Relaxed crystal structures

Ru4Si3 (Pnma), relaxed in r2SCAN:
{"group": "Pnma", "cell": {"a": 5.177, "b": 4.008, "c": 17.13}, "sites": [["Ru", "4c", 0.0094, 0.25, 0.1067], ["Ru", "4c", 0.1733, 0.25, 0.5294], ["Ru", "4c", 0.3414, 0.25, 0.8361], ["Ru", "4c", 0.346, 0.25, 0.2358], ["Si", "4c", 0.0043, 0.25, 0.3965], ["Si", "4c", 0.1506, 0.25, 0.9664], ["Si", "4c", 0.377, 0.25, 0.69]]}

Ru4BeSi2 (Pnma), relaxed in r2SCAN:
{"group": "Pnma", "cell": {"a": 5.089, "b": 4.025, "c": 16.672}, "sites": [["Ru", "4c", -0.0037, 0.25, 0.1059], ["Ru", "4c", 0.1762, 0.25, 0.5369], ["Ru", "4c", 0.3457, 0.25, 0.828], ["Ru", "4c", 0.3417, 0.25, 0.2352], ["Si", "4c", 0.0099, 0.25, 0.4026], ["Be", "4c", 0.1644, 0.25, 0.9654], ["Si", "4c", 0.369, 0.25, 0.678]]}

Rh4BeSi2 (Pnma), relaxed in r2SCAN:
{"group": "Pnma", "cell": {"a": 5.163, "b": 3.936, "c": 16.938}, "sites": [["Rh", "4c", 0.0015, 0.25, 0.1008], ["Rh", "4c", 0.1687, 0.25, 0.5348], ["Rh", "4c", 0.3327, 0.25, 0.8348], ["Rh", "4c", 0.3462, 0.25, 0.2276], ["Si", "4c", 0.0218, 0.25, 0.402], ["Be", "4c", 0.1409, 0.25, 0.9698], ["Si", "4c", 0.38, 0.25, 0.685]]}

Ru2Rh2BeSi2 (Pnma), relaxed in r2SCAN:
{"group": "Pnma", "cell": {"a": 5.108, "b": 3.99, "c": 16.809}, "sites": [["Rh", "4c", 0.0092, 0.25, 0.1025], ["Rh", "4c", 0.1691, 0.25, 0.5332], ["Ru", "4c", 0.3349, 0.25, 0.8347], ["Ru", "4c", 0.3471, 0.25, 0.2333], ["Si", "4c", 0.0178, 0.25, 0.3999], ["Be", "4c", 0.1446, 0.25, 0.967], ["Si", "4c", 0.372, 0.25, 0.6863]]}

Rh4BeSi2 (Pnma), relaxed in r2SCAN:
{"group": "Pnma", "cell": {"a": 8.004, "b": 3.968, "c": 11.29}, "sites": [["Rh", "4c", 0.1269, 0.25, -0.0013], ["Rh", "4c", 0.1245, 0.25, 0.2492], ["Rh", "4c", 0.1223, 0.25, 0.4981], ["Rh", "4c", 0.1253, 0.25, 0.7483], ["Si", "4c", 0.8788, 0.25, 0.1194], ["Si", "4c", 0.8701, 0.25, 0.379], ["Be", "4c", 0.8745, 0.25, 0.6365]]}

MoRu3BeSi2 (Pnma), relaxed in r2SCAN:
{"group": "Pnma", "cell": {"a": 5.01, "b": 4.057, "c": 17.283}, "sites": [["Ru", "4c", -0.0027, 0.25, 0.1045], ["Ru", "4c", 0.1778, 0.25, 0.5363], ["Ru", "4c", 0.3717, 0.25, 0.8287], ["Mo", "4c", 0.3609, 0.25, 0.2474], ["Si", "4c", 0.0103, 0.25, 0.4078], ["Be", "4c", 0.1692, 0.25, 0.9657], ["Si", "4c", 0.3775, 0.25, 0.6717]]}

Ru4BeSi2 (Pnma), relaxed in r2SCAN:
{"group": "Pnma", "cell": {"a": 5.011, "b": 4.095, "c": 16.599}, "sites": [["Ru", "4c", -0.0013, 0.25, 0.103], ["Ru", "4c", 0.1604, 0.25, 0.5353], ["Ru", "4c", 0.3314, 0.25, 0.8214], ["Ru", "4c", 0.3388, 0.25, 0.2379], ["Si", "4c", 0.0009, 0.25, 0.3947], ["Si", "4c", 0.1602, 0.25, 0.96], ["Be", "4c", 0.3496, 0.25, 0.6753]]}

Ir4BeSi2 (Pnma), relaxed in PBEsol:
{"group": "Pnma", "cell": {"a": 5.127, "b": 3.963, "c": 17.279}, "sites": [["Ir", "4c", -0.0008, 0.25, 0.0986], ["Ir", "4c", 0.1684, 0.25, 0.5343], ["Ir", "4c", 0.3324, 0.25, 0.835], ["Ir", "4c", 0.3395, 0.25, 0.2269], ["Si", "4c", 0.0148, 0.25, 0.4026], ["Be", "4c", 0.1411, 0.25, 0.9696], ["Si", "4c", 0.3743, 0.25, 0.6828]]}

RuIr3BeSi2 (Pnma), relaxed in r2SCAN:
{"group": "Pnma", "cell": {"a": 5.131, "b": 4.002, "c": 16.999}, "sites": [["Ir", "4c", 0.0004, 0.25, 0.0999], ["Ir", "4c", 0.1668, 0.25, 0.5358], ["Ru", "4c", 0.3322, 0.25, 0.8319], ["Ir", "4c", 0.3434, 0.25, 0.2294], ["Si", "4c", 0.0229, 0.25, 0.4009], ["Be", "4c", 0.1436, 0.25, 0.9678], ["Si", "4c", 0.371, 0.25, 0.6817]]}

RuIr3BeSi2 (Pnma), relaxed in r2SCAN:
{"group": "Pnma", "cell": {"a": 5.165, "b": 3.952, "c": 17.133}, "sites": [["Ir", "4c", 0.0059, 0.25, 0.1018], ["Ir", "4c", 0.1693, 0.25, 0.532], ["Ir", "4c", 0.3367, 0.25, 0.8359], ["Ru", "4c", 0.3462, 0.25, 0.2309], ["Si", "4c", 0.0086, 0.25, 0.401], ["Be", "4c", 0.1315, 0.25, 0.9695], ["Si", "4c", 0.3825, 0.25, 0.6892]]}

Ru2Ir2BeSi2 (Pnma), relaxed in r2SCAN:
{"group": "Pnma", "cell": {"a": 5.168, "b": 3.962, "c": 16.927}, "sites": [["Ru", "4c", 0.0031, 0.25, 0.1061], ["Ir", "4c", 0.1742, 0.25, 0.5327], ["Ir", "4c", 0.3406, 0.25, 0.8343], ["Ru", "4c", 0.3479, 0.25, 0.2345], ["Si", "4c", 0.0075, 0.25, 0.4008], ["Be", "4c", 0.1337, 0.25, 0.9684], ["Si", "4c", 0.3774, 0.25, 0.6855]]}

MoIr3BeSi2 (Pnma), relaxed in PBEsol:
{"group": "Pnma", "cell": {"a": 5.038, "b": 4.051, "c": 17.363}, "sites": [["Ir", "4c", 0.0114, 0.25, 0.1011], ["Ir", "4c", 0.1705, 0.25, 0.5313], ["Ir", "4c", 0.3402, 0.25, 0.8391], ["Mo", "4c", 0.3673, 0.25, 0.2408], ["Si", "4c", 0.0064, 0.25, 0.4019], ["Be", "4c", 0.1449, 0.25, 0.968], ["Si", "4c", 0.365, 0.25, 0.6834]]}

Ru2Ir2BeSi2 (Pnma), relaxed in PBEsol:
{"group": "Pnma", "cell": {"a": 5.144, "b": 3.958, "c": 16.883}, "sites": [["Ru", "4c", 0.0032, 0.25, 0.106], ["Ir", "4c", 0.1753, 0.25, 0.5327], ["Ir", "4c", 0.3398, 0.25, 0.8342], ["Ru", "4c", 0.3487, 0.25, 0.2349], ["Si", "4c", 0.0067, 0.25, 0.4007], ["Be", "4c", 0.1373, 0.25, 0.968], ["Si", "4c", 0.3744, 0.25, 0.6852]]}

Os4Si3 (Pnma), relaxed in PBEsol:
{"group": "Pnma", "cell": {"a": 5.193, "b": 4.055, "c": 17.205}, "sites": [["Os", "4c", 0.0031, 0.25, 0.1071], ["Os", "4c", 0.1725, 0.25, 0.5313], ["Os", "4c", 0.3358, 0.25, 0.8341], ["Os", "4c", 0.344, 0.25, 0.2347], ["Si", "4c", 0.0053, 0.25, 0.397], ["Si", "4c", 0.1533, 0.25, 0.9658], ["Si", "4c", 0.3627, 0.25, 0.6863]]}

Ir4BeSi2 (Pnma), relaxed in r2SCAN:
{"group": "Pnma", "cell": {"a": 5.148, "b": 3.958, "c": 17.384}, "sites": [["Ir", "4c", -0.0014, 0.25, 0.0982], ["Ir", "4c", 0.1676, 0.25, 0.534], ["Ir", "4c", 0.3344, 0.25, 0.8354], ["Ir", "4c", 0.3361, 0.25, 0.2257], ["Si", "4c", 0.0155, 0.25, 0.4029], ["Be", "4c", 0.1376, 0.25, 0.9701], ["Si", "4c", 0.38, 0.25, 0.6834]]}

Ir4BeSi2 (P4/mmm), relaxed in r2SCAN:
{"group": "P4/mmm", "cell": {"a": 4.012, "c": 5.661}, "sites": [["Ir", "4i", 0, 0.5, 0.2497], ["Be", "1a", 0, 0, 0], ["Si", "1b", 0, 0, 0.5], ["Si", "1c", 0.5, 0.5, 0]]}
